Relaxed structures from a DFT study of these cases:
- Mo(CO)6 adsorbed on a full inhibitor layer of benzenethiol (bound by PhSH + NH2* → C6H5S* + NH3; 3.4 per nm²) on amorphous Si3N4 with 4.3 NH2 and 4.3 NH per nm²
- the reaction [C6H5S]* + Mo(CO)6 → [C6H5S]Mo(CO)5* + CO at a full inhibitor layer of benzenethiol (bound by PhSH + NH2* → C6H5S* + NH3; 3.4 per nm²) on amorphous Si3N4 with 4.3 NH2 and 4.3 NH per nm²
- the reaction Mo(CO)6 → MoC6O6(NH2)* (in which the surface's Si-N bond parts, with what it took from the surface in brackets) at a full inhibitor layer of benzenethiol (bound by PhSH + NH2* → C6H5S* + NH3; 3.4 per nm²) on amorphous Si3N4 with 4.3 NH2 and 4.3 NH per nm²
- Mo(CO)6 adsorbed on a full inhibitor layer of benzenethiol (bound by PhSH + NH2* → C6H5S* + NH3; 3.4 per nm²), less one molecule per cell, on amorphous Si3N4 with 4.3 NH2 and 4.3 NH per nm²
- the reaction Mo(CO)6 → Mo(CO)5* + CO at a full inhibitor layer of benzenethiol (bound by PhSH + NH2* → C6H5S* + NH3; 3.4 per nm²), less one molecule per cell, on amorphous Si3N4 with 4.3 NH2 and 4.3 NH per nm²
- the reaction Mo(CO)6 → MoC6O6(NH2)* (in which the surface's Si-N bond parts, with what it took from the surface in brackets) at a full inhibitor layer of benzenethiol (bound by PhSH + NH2* → C6H5S* + NH3; 3.4 per nm²), less one molecule per cell, on amorphous Si3N4 with 4.3 NH2 and 4.3 NH per nm²
- the reaction [C6H5S]* + Mo(CO)6 → [C6H5S]Mo(CO)5* + CO at a full inhibitor layer of benzenethiol (bound by PhSH + NH2* → C6H5S* + NH3; 3.4 per nm²), less one molecule per cell, on amorphous Si3N4 with 4.3 NH2 and 4.3 NH per nm²

They can include metastable forms and reference structures, such as a clean host or a free molecule. Learned potentials proposed many of the starting structures, and made any amorphous part.

A slab (C24H37MoN43O6S3Si31), relaxed in r2SCAN+rVV10 with the first 39 atoms held:
145
Lattice="10.7284 0 0 0.5929 10.8538 0 0 0 32.5" pbc="T T F"
H 2.188 4.547 6
H 5.754 2.33 6.18
H 10.494 4.261 6.169
H 3.997 7.335 6.398
H 6.981 8.052 6.418
H 3.483 2.948 6.589
H 6.258 10.457 6.727
H 5.228 4.859 6.786
Si 1.007 4.577 6.898
H 1.956 8.568 7.009
H 10.335 1.802 7.179
N 3.734 6.919 7.282
Si 5.192 1.868 7.478
N 3.711 2.662 7.536
N 8.811 6.255 7.483
H 2.967 10.382 7.474
N 5.474 0.144 7.553
H 8.732 0.884 7.606
H 11.187 8.916 7.608
N 0.959 6.191 7.706
Si 7.428 7.49 7.714
N 8.138 0.096 7.828
Si 4.791 5.75 7.882
Si 2.231 7.385 7.867
N 10.335 8.554 8.019
N 1.193 3.546 8.275
Si 10.277 6.88 8.401
N 3.258 10.443 8.433
Si 10.619 2.415 8.501
N 6.178 6.616 8.522
Si 6.697 0.455 8.707
N 6.376 2.136 8.839
Si 2.889 3.427 8.774
Si 9.291 9.658 8.783
Si 8.696 4.95 8.914
N 7.897 8.588 8.904
N 9.094 3.269 8.985
N 3.942 4.813 9.137
N 2.371 7.853 9.543
Si 2.258 0.799 9.616
N 0.539 1.141 9.56
Si 3.481 9.262 9.631
Si 7.487 3.036 9.844
N 9.8 5.956 9.777
N 7.271 4.744 9.885
N 3.067 2.275 10.011
N 4.981 8.641 10.021
Si 6.639 8.918 10.037
Si 6.427 6.203 10.214
N 7.11 10.529 10.345
N 9.656 10.509 10.308
Si 3.938 5.087 10.83
N 3.417 10.561 10.8
Si 10.524 0.28 10.906
Si 1.977 7.069 11.106
N 7.05 7.589 11.089
N 5.013 6.29 11.232
N 2.326 5.342 11.325
Si 10.049 5.757 11.435
N 7.748 2.495 11.484
Si 8.438 10.289 11.496
Si 3.654 2.456 11.635
N 4.657 3.795 11.644
Si 4.697 7.942 11.625
N 0.969 9.707 11.635
N 11.113 7.074 11.693
N 10.541 4.12 11.794
N 3.037 7.995 12.148
N 4.749 1.25 12.168
Si 4.372 10.7 12.244
N 10.475 1.381 12.265
Si 9.427 2.796 12.296
Si 1.445 4.247 12.391
Si 10.662 8.564 12.419
N 8.983 8.835 12.359
Si 6.444 1.708 12.516
N 8.749 6.018 12.509
Si 7.936 7.488 12.525
N 2.238 2.715 12.628
H 4.962 4.087 12.57
N 5.277 9.273 12.597
N 7.35 0.313 12.855
Si 2.145 9.369 12.86
H 8.58 5.285 13.198
Si 1.262 1.393 13.265
N 2.96 10.835 13.311
H 5.461 9.159 13.589
H 7.719 0.056 13.753
N 9.015 3.314 13.867
N 0.881 8.756 13.879
S 0.947 5.188 14.298
S 6.117 2.76 14.419
H 9.799 3.656 14.416
H 3.641 6.409 14.423
S 6.778 7.419 14.359
H 8.357 2.816 14.451
H 1.02 7.965 14.496
H 6.651 10.627 14.829
N 0.726 1.7 14.852
H 10.52 1.388 15.061
H 9.323 8.525 15.239
C 5.082 1.635 15.336
C 5.296 0.257 15.423
C 3.398 5.958 15.38
C 2.215 5.231 15.527
C 7.99 6.863 15.537
H 1.37 1.433 15.584
O 8.679 0.237 15.653
C 9.124 7.628 15.811
H 6.886 5.082 16.016
C 4.088 2.219 16.118
H 3.921 3.285 16.054
C 7.749 5.691 16.254
H 5.28 9.265 16.314
C 5.109 10.336 16.273
H 5.149 6.698 16.361
C 4.237 6.126 16.476
C 8.592 0.256 16.795
C 1.898 4.669 16.768
C 10.006 7.223 16.804
H 0.986 4.093 16.861
C 3.335 1.441 16.99
H 10.905 7.8 16.987
C 3.538 0.068 17.068
C 8.62 5.316 17.271
H 2.585 1.923 17.608
C 9.744 6.081 17.554
C 3.912 5.587 17.716
H 3.535 10.312 17.738
H 8.414 4.415 17.838
C 2.738 4.855 17.858
H 10.426 5.78 18.34
O 6.08 2.467 18.624
H 4.573 5.736 18.561
O 7.04 8.648 18.63
C 6.892 1.669 18.671
C 7.736 9.547 18.705
Mo 8.436 0.307 18.824
H 2.478 4.419 18.816
C 9.769 1.856 18.875
O 10.538 2.704 18.889
C 10.631 9.898 19.033
O 0.823 9.236 19.174
C 8.23 0.359 20.873
O 8.113 0.388 22.007

A slab (C18H37N43S3Si31), relaxed in r2SCAN+rVV10 with the first 39 atoms held:
132
Lattice="10.7284 0 0 0.5929 10.8538 0 0 0 25" pbc="T T F"
H 2.188 4.547 6
H 5.754 2.33 6.18
H 10.494 4.261 6.169
H 3.997 7.335 6.398
H 6.981 8.052 6.418
H 3.483 2.948 6.589
H 6.258 10.457 6.727
H 5.228 4.859 6.786
Si 1.007 4.577 6.898
H 1.956 8.568 7.009
H 10.335 1.802 7.179
N 3.734 6.919 7.282
Si 5.192 1.868 7.478
N 3.711 2.662 7.536
N 8.811 6.255 7.483
H 2.967 10.382 7.474
N 5.474 0.144 7.553
H 8.732 0.884 7.606
H 11.187 8.916 7.608
N 0.959 6.191 7.706
Si 7.428 7.49 7.714
N 8.138 0.096 7.828
Si 4.791 5.75 7.882
Si 2.231 7.385 7.867
N 10.335 8.554 8.019
N 1.193 3.546 8.275
Si 10.277 6.88 8.401
N 3.258 10.443 8.433
Si 10.619 2.415 8.501
N 6.178 6.616 8.522
Si 6.697 0.455 8.707
N 6.376 2.136 8.839
Si 2.889 3.427 8.774
Si 9.291 9.658 8.783
Si 8.696 4.95 8.914
N 7.897 8.588 8.904
N 9.094 3.269 8.985
N 3.942 4.813 9.137
N 2.371 7.853 9.543
N 0.544 1.137 9.542
Si 2.261 0.8 9.611
Si 3.481 9.261 9.632
Si 7.491 3.032 9.845
N 9.798 5.959 9.779
N 7.273 4.742 9.892
N 3.069 2.274 10.011
N 4.981 8.645 10.026
Si 6.641 8.921 10.037
Si 6.424 6.201 10.216
N 7.104 10.533 10.34
N 9.644 10.54 10.305
Si 3.929 5.086 10.828
N 3.415 10.562 10.799
Si 10.523 0.288 10.887
Si 1.971 7.067 11.104
N 7.035 7.593 11.095
N 5.009 6.285 11.232
N 2.312 5.34 11.307
Si 10.046 5.764 11.438
N 7.753 2.479 11.486
Si 8.429 10.344 11.503
Si 3.634 2.45 11.643
Si 4.705 7.938 11.628
N 0.964 9.708 11.61
N 4.631 3.797 11.667
N 11.107 7.081 11.7
N 10.533 4.13 11.804
N 3.038 7.992 12.14
N 4.735 1.251 12.183
N 10.478 1.39 12.23
Si 4.369 10.696 12.24
Si 9.433 2.791 12.302
N 8.968 8.867 12.336
Si 1.441 4.243 12.384
Si 10.646 8.583 12.405
Si 6.432 1.74 12.532
N 8.744 6.042 12.509
Si 7.931 7.518 12.527
N 2.209 2.697 12.622
H 4.864 4.108 12.607
N 5.275 9.274 12.611
Si 2.136 9.358 12.834
N 7.374 0.373 12.899
H 8.567 5.327 13.207
Si 1.245 1.362 13.255
N 2.948 10.816 13.306
H 5.421 9.163 13.611
H 7.832 10.649 13.718
N 9.109 3.236 13.911
N 0.87 8.769 13.862
S 1.128 5.166 14.328
S 6.065 2.874 14.382
H 8.252 3.051 14.412
H 9.739 3.87 14.388
S 6.851 7.521 14.399
H 0.989 7.97 14.475
H 3.341 6.96 14.778
N 0.764 1.513 14.888
H 3.675 1.362 14.989
H 10.567 1.895 15.037
C 2.587 5.025 15.341
H 0.891 0.661 15.416
C 5.776 1.44 15.405
C 3.464 6.107 15.437
H 9.257 8.799 15.404
C 4.497 0.901 15.517
C 8.139 6.964 15.498
H 7.237 5.037 15.786
C 9.191 7.812 15.845
H 7.834 1.282 16.009
C 6.838 0.865 16.107
H 2.07 3.082 16.073
C 8.058 5.689 16.059
C 2.756 3.916 16.169
C 4.879 10.629 16.306
C 4.482 6.085 16.383
H 3.884 10.199 16.362
H 5.15 6.934 16.465
C 10.162 7.375 16.737
C 7.206 10.61 16.914
C 9.03 5.266 16.957
H 10.986 8.034 16.99
C 5.933 10.06 17.01
C 3.786 3.901 17.102
C 4.644 4.988 17.22
C 10.086 6.105 17.297
H 8.963 4.272 17.386
H 8.031 10.167 17.459
H 5.767 9.187 17.631
H 3.914 3.036 17.742
H 5.439 4.983 17.958
H 10.852 5.766 17.985

A slab (C18H37N43S3Si31), relaxed in r2SCAN+rVV10 with the first 39 atoms held:
132
Lattice="10.7284 0 0 0.5929 10.8538 0 0 0 25" pbc="T T F"
H 2.188 4.547 6
H 5.754 2.33 6.18
H 10.494 4.261 6.169
H 3.997 7.335 6.398
H 6.981 8.052 6.418
H 3.483 2.948 6.589
H 6.258 10.457 6.727
H 5.228 4.859 6.786
Si 1.007 4.577 6.898
H 1.956 8.568 7.009
H 10.335 1.802 7.179
N 3.734 6.919 7.282
Si 5.192 1.868 7.478
N 3.711 2.662 7.536
N 8.811 6.255 7.483
H 2.967 10.382 7.474
N 5.474 0.144 7.553
H 8.732 0.884 7.606
H 11.187 8.916 7.608
N 0.959 6.191 7.706
Si 7.428 7.49 7.714
N 8.138 0.096 7.828
Si 4.791 5.75 7.882
Si 2.231 7.385 7.867
N 10.335 8.554 8.019
N 1.193 3.546 8.275
Si 10.277 6.88 8.401
N 3.258 10.443 8.433
Si 10.619 2.415 8.501
N 6.178 6.616 8.522
Si 6.697 0.455 8.707
N 6.376 2.136 8.839
Si 2.889 3.427 8.774
Si 9.291 9.658 8.783
Si 8.696 4.95 8.914
N 7.897 8.588 8.904
N 9.094 3.269 8.985
N 3.942 4.813 9.137
N 2.371 7.853 9.543
N 0.537 1.131 9.543
Si 2.256 0.798 9.612
Si 3.482 9.263 9.631
Si 7.494 3.031 9.841
N 9.8 5.962 9.777
N 7.274 4.742 9.893
N 3.064 2.272 10.008
N 4.981 8.642 10.021
Si 6.641 8.919 10.041
Si 6.425 6.201 10.216
N 7.106 10.53 10.343
N 9.646 10.514 10.316
Si 3.929 5.094 10.825
N 3.412 10.562 10.8
Si 10.524 0.278 10.894
Si 1.968 7.075 11.108
N 7.047 7.588 11.096
N 5.01 6.292 11.236
N 2.314 5.348 11.306
Si 10.051 5.759 11.432
N 7.768 2.469 11.471
Si 8.428 10.323 11.511
Si 3.644 2.453 11.635
N 4.638 3.799 11.639
Si 4.694 7.948 11.626
N 0.961 9.701 11.627
N 11.106 7.077 11.72
N 10.544 4.124 11.777
N 3.036 7.996 12.146
N 4.742 1.257 12.184
N 10.49 1.388 12.232
Si 4.369 10.705 12.245
Si 9.444 2.787 12.288
Si 1.446 4.24 12.368
Si 10.647 8.58 12.433
N 8.96 8.849 12.377
Si 6.446 1.735 12.52
N 8.751 6.023 12.51
Si 7.928 7.492 12.535
N 2.221 2.707 12.618
H 4.92 4.083 12.575
N 5.278 9.284 12.594
Si 2.141 9.365 12.85
N 7.378 0.364 12.894
H 8.534 5.274 13.162
Si 1.257 1.373 13.263
N 2.953 10.826 13.31
H 5.48 9.16 13.583
H 7.868 10.666 13.734
N 9.123 3.276 13.883
N 0.879 8.776 13.88
S 6.136 2.946 14.299
S 1.098 5.16 14.32
H 8.319 3.024 14.437
H 9.798 3.867 14.357
H 3.976 5.726 14.361
S 6.73 7.388 14.358
H 1.021 8.013 14.53
H 9.677 6.891 14.708
N 0.788 1.564 14.892
H 10.588 1.933 15.049
H 3.505 2.09 15.182
C 3.698 5.227 15.283
H 0.934 0.727 15.44
C 5.597 1.633 15.375
C 2.388 4.799 15.478
C 4.245 1.45 15.646
C 9.192 6.996 15.667
C 7.819 7.213 15.748
H 7.608 0.989 15.796
C 6.555 0.826 15.998
H 5.664 5.336 16.113
C 4.642 5.026 16.283
C 3.856 0.449 16.528
H 2.802 0.311 16.738
C 2.026 4.186 16.681
H 11.015 6.708 16.747
H 1.007 3.847 16.818
C 9.947 6.88 16.828
C 6.748 10.679 16.871
C 7.211 7.295 17.006
H 6.143 7.467 17.072
C 5.395 10.487 17.135
H 7.493 10.048 17.341
C 4.284 4.425 17.483
C 2.971 4.01 17.681
H 5.082 9.706 17.818
C 9.346 6.963 18.077
C 7.972 7.165 18.158
H 5.029 4.271 18.255
H 2.683 3.532 18.61
H 9.94 6.866 18.977
H 7.485 7.228 19.125

A slab (C24H37MoN43O6S3Si31), relaxed in r2SCAN+rVV10 with the first 39 atoms held:
145
Lattice="10.7284 0 0 0.5929 10.8538 0 0 0 32.5" pbc="T T F"
H 2.188 4.547 6
H 5.754 2.33 6.18
H 10.494 4.261 6.169
H 3.997 7.335 6.398
H 6.981 8.052 6.418
H 3.483 2.948 6.589
H 6.258 10.457 6.727
H 5.228 4.859 6.786
Si 1.007 4.577 6.898
H 1.956 8.568 7.009
H 10.335 1.802 7.179
N 3.734 6.919 7.282
Si 5.192 1.868 7.478
N 3.711 2.662 7.536
N 8.811 6.255 7.483
H 2.967 10.382 7.474
N 5.474 0.144 7.553
H 8.732 0.884 7.606
H 11.187 8.916 7.608
N 0.959 6.191 7.706
Si 7.428 7.49 7.714
N 8.138 0.096 7.828
Si 4.791 5.75 7.882
Si 2.231 7.385 7.867
N 10.335 8.554 8.019
N 1.193 3.546 8.275
Si 10.277 6.88 8.401
N 3.258 10.443 8.433
Si 10.619 2.415 8.501
N 6.178 6.616 8.522
Si 6.697 0.455 8.707
N 6.376 2.136 8.839
Si 2.889 3.427 8.774
Si 9.291 9.658 8.783
Si 8.696 4.95 8.914
N 7.897 8.588 8.904
N 9.094 3.269 8.985
N 3.942 4.813 9.137
N 2.371 7.853 9.543
Si 2.255 0.798 9.611
N 0.536 1.142 9.563
Si 3.48 9.26 9.631
Si 7.499 3.03 9.844
N 9.809 5.948 9.774
N 7.276 4.742 9.896
N 3.07 2.268 10.001
N 4.98 8.642 10.014
Si 6.64 8.923 10.041
Si 6.423 6.202 10.214
N 7.108 10.533 10.344
N 9.646 10.525 10.322
Si 3.929 5.093 10.822
N 3.407 10.561 10.799
Si 10.53 0.267 10.907
Si 1.967 7.072 11.108
N 7.035 7.591 11.097
N 5.008 6.289 11.233
N 2.312 5.342 11.303
Si 10.049 5.746 11.433
N 7.784 2.471 11.476
Si 8.423 10.334 11.52
Si 3.658 2.452 11.62
N 4.65 3.799 11.629
Si 4.701 7.945 11.622
N 0.971 9.685 11.613
N 11.1 7.068 11.71
N 10.54 4.113 11.811
N 3.039 7.992 12.143
N 4.745 1.253 12.173
Si 4.373 10.7 12.23
N 10.507 1.353 12.287
Si 9.459 2.766 12.317
Si 1.456 4.244 12.383
Si 10.641 8.573 12.419
N 8.957 8.853 12.365
Si 6.445 1.747 12.531
N 8.751 6.03 12.506
Si 7.92 7.504 12.538
N 2.242 2.708 12.607
H 4.898 4.093 12.572
N 5.278 9.286 12.582
N 7.375 0.378 12.906
Si 2.139 9.351 12.852
H 8.395 5.272 13.073
Si 1.295 1.376 13.261
N 2.956 10.82 13.315
H 5.527 9.161 13.56
H 7.932 10.713 13.774
N 0.863 8.769 13.858
N 9.191 3.148 13.964
S 6.11 3.058 14.236
H 9.534 4.036 14.31
S 1.119 5.192 14.314
H 4.03 5.716 14.255
S 6.721 7.37 14.339
H 8.343 2.878 14.442
H 0.976 8.037 14.546
H 9.627 6.721 14.702
H 4.344 0.726 14.761
N 0.877 1.77 14.917
H 10.76 2.355 14.855
C 3.751 5.315 15.224
H 1.613 2.37 15.289
C 2.434 4.938 15.475
C 5.036 0.852 15.584
C 5.951 1.903 15.584
O 8.966 10.189 15.566
C 9.178 6.978 15.651
C 7.828 7.304 15.731
H 5.723 5.477 16.031
C 9.944 10.64 15.959
C 4.696 5.204 16.236
O 2.643 8.756 16.321
C 1.998 9.703 16.424
C 6.767 2.116 16.695
H 7.454 2.953 16.707
C 2.071 4.481 16.746
H 11.013 6.732 16.726
H 4.868 10.021 16.656
C 5.577 10.84 16.669
C 9.958 6.977 16.8
Mo 0.312 0.517 16.86
H 1.037 4.223 16.945
C 7.258 7.599 16.971
H 6.205 7.849 17.033
C 4.339 4.752 17.5
C 10.084 2.173 17.554
C 5.808 0.185 17.77
C 6.686 1.26 17.787
C 3.021 4.399 17.756
C 1.917 1.087 17.973
C 9.399 7.277 18.035
O 9.594 3.081 18.065
C 8.044 7.579 18.114
H 5.084 4.674 18.282
C 11.02 10.474 18.49
H 7.325 1.431 18.646
H 6.347 10.369 18.619
O 2.76 1.305 18.722
H 2.731 4.053 18.74
H 10.011 7.281 18.927
H 7.595 7.813 19.072
O 10.637 9.971 19.458
C 4.93 2.711 20.52
O 5.148 1.699 20.964

A slab (C23H37MoN43O5S3Si31), relaxed in r2SCAN+rVV10 with the first 39 atoms held:
143
Lattice="10.7284 0 0 0.5929 10.8538 0 0 0 32.5" pbc="T T F"
H 2.188 4.547 6
H 5.754 2.33 6.18
H 10.494 4.261 6.169
H 3.997 7.335 6.398
H 6.981 8.052 6.418
H 3.483 2.948 6.589
H 6.258 10.457 6.727
H 5.228 4.859 6.786
Si 1.007 4.577 6.898
H 1.956 8.568 7.009
H 10.335 1.802 7.179
N 3.734 6.919 7.282
Si 5.192 1.868 7.478
N 3.711 2.662 7.536
N 8.811 6.255 7.483
H 2.967 10.382 7.474
N 5.474 0.144 7.553
H 8.732 0.884 7.606
H 11.187 8.916 7.608
N 0.959 6.191 7.706
Si 7.428 7.49 7.714
N 8.138 0.096 7.828
Si 4.791 5.75 7.882
Si 2.231 7.385 7.867
N 10.335 8.554 8.019
N 1.193 3.546 8.275
Si 10.277 6.88 8.401
N 3.258 10.443 8.433
Si 10.619 2.415 8.501
N 6.178 6.616 8.522
Si 6.697 0.455 8.707
N 6.376 2.136 8.839
Si 2.889 3.427 8.774
Si 9.291 9.658 8.783
Si 8.696 4.95 8.914
N 7.897 8.588 8.904
N 9.094 3.269 8.985
N 3.942 4.813 9.137
N 2.371 7.853 9.543
Si 2.256 0.798 9.61
N 0.537 1.142 9.563
Si 3.48 9.26 9.631
Si 7.501 3.029 9.842
N 9.81 5.946 9.775
N 7.276 4.743 9.898
N 3.071 2.268 10.001
N 4.98 8.643 10.013
Si 6.64 8.923 10.041
Si 6.423 6.202 10.214
N 7.109 10.534 10.344
N 9.647 10.525 10.322
Si 3.926 5.094 10.822
N 3.409 10.562 10.799
Si 10.534 0.263 10.905
Si 1.964 7.072 11.109
N 7.033 7.592 11.097
N 5.007 6.289 11.232
N 2.309 5.341 11.303
Si 10.045 5.746 11.436
N 7.79 2.47 11.471
Si 8.424 10.339 11.521
Si 3.659 2.453 11.619
N 4.649 3.8 11.627
Si 4.701 7.945 11.621
N 0.974 9.68 11.61
N 11.097 7.067 11.713
N 10.532 4.113 11.821
N 3.04 7.99 12.143
N 4.748 1.255 12.175
Si 4.376 10.701 12.229
N 10.514 1.345 12.288
Si 9.466 2.755 12.319
Si 1.453 4.245 12.389
Si 10.641 8.574 12.42
N 8.958 8.857 12.366
Si 6.448 1.756 12.529
N 8.749 6.035 12.511
Si 7.918 7.511 12.538
N 2.242 2.708 12.605
H 4.892 4.092 12.573
N 5.28 9.286 12.581
N 7.378 0.386 12.908
Si 2.142 9.349 12.852
H 8.341 5.27 13.033
Si 1.302 1.373 13.263
N 2.961 10.817 13.315
H 5.521 9.161 13.561
H 7.917 10.711 13.769
N 0.864 8.772 13.859
N 9.218 3.088 13.981
S 6.129 3.089 14.216
H 4.028 5.727 14.249
H 9.369 4.029 14.321
S 1.114 5.183 14.32
S 6.722 7.382 14.342
H 8.447 2.663 14.476
H 0.974 8.044 14.551
H 9.625 6.716 14.703
H 4.358 0.772 14.757
N 0.909 1.771 14.925
H 10.819 2.393 14.865
C 3.753 5.322 15.217
H 1.673 2.339 15.289
C 2.439 4.941 15.472
C 5.053 0.896 15.577
C 5.973 1.944 15.572
O 8.985 10.199 15.57
C 9.178 6.977 15.652
C 7.831 7.312 15.732
H 5.729 5.488 16.016
C 9.965 10.645 15.963
C 4.704 5.211 16.225
O 2.662 8.756 16.315
C 2.019 9.704 16.423
C 5.006 0.028 16.66
C 6.793 2.154 16.681
H 7.481 2.99 16.691
C 2.083 4.479 16.744
H 11.011 6.719 16.727
H 4.887 10.065 16.651
C 9.958 6.971 16.802
Mo 0.334 0.518 16.864
H 1.052 4.215 16.945
C 7.262 7.612 16.972
H 6.211 7.869 17.034
C 4.354 4.754 17.489
C 10.108 2.173 17.563
C 3.037 4.397 17.75
C 5.836 0.224 17.758
C 6.714 1.299 17.773
C 1.941 1.09 17.98
C 9.401 7.275 18.036
O 9.621 3.081 18.076
C 8.048 7.587 18.115
H 5.105 4.678 18.265
C 11.042 10.47 18.492
H 7.353 1.47 18.631
H 6.378 10.405 18.605
O 2.78 1.313 18.731
H 2.749 4.045 18.732
H 10.013 7.275 18.928
H 7.601 7.823 19.073
O 10.658 9.964 19.457

A slab (C18H37N43S3Si31), relaxed in r2SCAN+rVV10 with the first 39 atoms held:
132
Lattice="10.7284 0 0 0.5929 10.8538 0 0 0 25" pbc="T T F"
H 2.188 4.547 6
H 5.754 2.33 6.18
H 10.494 4.261 6.169
H 3.997 7.335 6.398
H 6.981 8.052 6.418
H 3.483 2.948 6.589
H 6.258 10.457 6.727
H 5.228 4.859 6.786
Si 1.007 4.577 6.898
H 1.956 8.568 7.009
H 10.335 1.802 7.179
N 3.734 6.919 7.282
Si 5.192 1.868 7.478
N 3.711 2.662 7.536
N 8.811 6.255 7.483
H 2.967 10.382 7.474
N 5.474 0.144 7.553
H 8.732 0.884 7.606
H 11.187 8.916 7.608
N 0.959 6.191 7.706
Si 7.428 7.49 7.714
N 8.138 0.096 7.828
Si 4.791 5.75 7.882
Si 2.231 7.385 7.867
N 10.335 8.554 8.019
N 1.193 3.546 8.275
Si 10.277 6.88 8.401
N 3.258 10.443 8.433
Si 10.619 2.415 8.501
N 6.178 6.616 8.522
Si 6.697 0.455 8.707
N 6.376 2.136 8.839
Si 2.889 3.427 8.774
Si 9.291 9.658 8.783
Si 8.696 4.95 8.914
N 7.897 8.588 8.904
N 9.094 3.269 8.985
N 3.942 4.813 9.137
N 2.371 7.853 9.543
Si 2.255 0.798 9.613
N 0.535 1.137 9.555
Si 3.484 9.261 9.631
Si 7.493 3.031 9.841
N 9.8 5.961 9.777
N 7.273 4.741 9.892
N 3.06 2.274 10.012
N 4.984 8.641 10.021
Si 6.644 8.917 10.042
Si 6.426 6.2 10.216
N 7.106 10.53 10.343
N 9.644 10.517 10.318
Si 3.934 5.095 10.825
N 3.414 10.56 10.797
Si 10.522 0.276 10.901
Si 1.974 7.075 11.11
N 7.049 7.585 11.098
N 5.012 6.293 11.238
N 2.321 5.349 11.305
Si 10.055 5.754 11.432
N 7.771 2.464 11.469
Si 8.427 10.318 11.513
Si 3.656 2.457 11.63
N 4.653 3.799 11.631
Si 4.699 7.949 11.628
N 0.963 9.695 11.615
N 11.112 7.072 11.722
N 10.56 4.116 11.773
N 3.038 8 12.147
N 4.747 1.256 12.18
Si 4.369 10.706 12.24
N 10.487 1.375 12.26
Si 9.44 2.794 12.293
Si 1.454 4.252 12.379
Si 10.647 8.577 12.428
N 8.96 8.845 12.376
Si 6.452 1.731 12.519
N 8.757 6.012 12.509
Si 7.936 7.478 12.535
N 2.246 2.721 12.634
H 4.94 4.084 12.565
N 5.28 9.288 12.596
Si 2.14 9.372 12.845
N 7.382 0.361 12.899
Si 1.262 1.401 13.25
H 8.594 5.262 13.186
N 2.947 10.838 13.297
H 5.471 9.158 13.585
H 7.842 10.648 13.726
N 9.06 3.369 13.848
N 0.873 8.793 13.876
S 6.136 2.929 14.308
S 1.126 5.216 14.314
H 8.333 2.954 14.411
H 9.883 3.584 14.402
H 4.033 5.647 14.368
S 6.725 7.366 14.352
H 1.009 8.041 14.539
H 9.674 6.901 14.717
N 0.711 1.775 14.822
H 3.522 1.976 14.993
H 10.666 1.219 15.16
C 3.723 5.175 15.295
C 5.587 1.611 15.367
C 4.23 1.366 15.539
C 2.391 4.813 15.482
H 1.392 1.915 15.554
C 9.185 7.017 15.673
C 7.809 7.213 15.747
H 7.585 1.052 15.937
C 6.528 0.85 16.067
H 5.684 5.221 16.145
C 4.648 4.952 16.308
C 3.81 0.351 16.39
H 2.751 0.143 16.494
C 1.994 4.243 16.697
H 0.952 3.982 16.84
H 11.009 6.772 16.762
C 9.938 6.928 16.838
C 6.697 10.696 16.922
C 7.194 7.293 17.002
H 6.122 7.441 17.061
C 5.337 10.445 17.084
C 4.256 4.384 17.513
H 7.429 10.101 17.455
C 2.924 4.033 17.707
H 5.007 9.655 17.748
C 9.331 7.016 18.084
C 7.953 7.19 18.158
H 4.987 4.212 18.295
H 2.606 3.591 18.644
H 9.924 6.942 18.988
H 7.461 7.252 19.123
